Relaxed crystal structures

CsRb(BF4)2 (R-3m), relaxed in r2SCAN:
{"group": "R-3m", "cell": {"a": 5.493, "c": 23.048}, "sites": [["Cs", "3a", 0, 0, 0], ["Rb", "3b", 0, 0, 0.5], ["B", "6c", 0, 0, 0.2408], ["F", "6c", 0, 0, 0.18], ["F", "18h", 0.1388, 0.8612, 0.2614]]}

RbNa(BF4)2 (P-3), relaxed in r2SCAN:
{"group": "P-3", "cell": {"a": 5.109, "c": 7.899}, "sites": [["Na", "1a", 0, 0, 0], ["Rb", "1b", 0, 0, 0.5], ["B", "2d", "1/3", "2/3", 0.2438], ["F", "2d", "1/3", "2/3", 0.4218], ["F", "6g", 0.2661, 0.3805, 0.1863]]}

RbKSiF6 (F-43m), relaxed in r2SCAN:
{"group": "F-43m", "cell": {"a": 8.241}, "sites": [["Si", "4a", 0, 0, 0], ["K", "4c", 0.25, 0.25, 0.25], ["Rb", "4d", 0.75, 0.75, 0.75], ["F", "24f", 0.2059, 0, 0]]}

RbLiSiF6 (P63mc), relaxed in r2SCAN:
{"group": "P6_3mc", "cell": {"a": 5.701, "c": 8.752}, "sites": [["Rb", "2a", 0, 0, 0.97], ["Si", "2b", "1/3", "2/3", 0.1221], ["Li", "2b", "1/3", "2/3", 0.4282], ["F", "6c", 0.4752, 0.5248, 0.0109], ["F", "6c", 0.1951, 0.8049, 0.2359]]}

RbLiSiF6 (P3m1), relaxed in r2SCAN:
{"group": "P3m1", "cell": {"a": 5.862, "c": 4.935}, "sites": [["Si", "1a", 0, 0, 0], ["Li", "1a", 0, 0, 0.4954], ["Rb", "1b", "1/3", "2/3", 0.7081], ["F", "3d", 0.1345, 0.8655, 0.2021], ["F", "3d", 0.8667, 0.1333, 0.7912]]}

RbLiGeF6 (F-43m), relaxed in r2SCAN:
{"group": "F-43m", "cell": {"a": 7.954}, "sites": [["Ge", "4a", 0, 0, 0], ["Li", "4b", 0.5, 0.5, 0.5], ["Rb", "4d", 0.75, 0.75, 0.75], ["F", "24f", 0.2279, 0, 0]]}
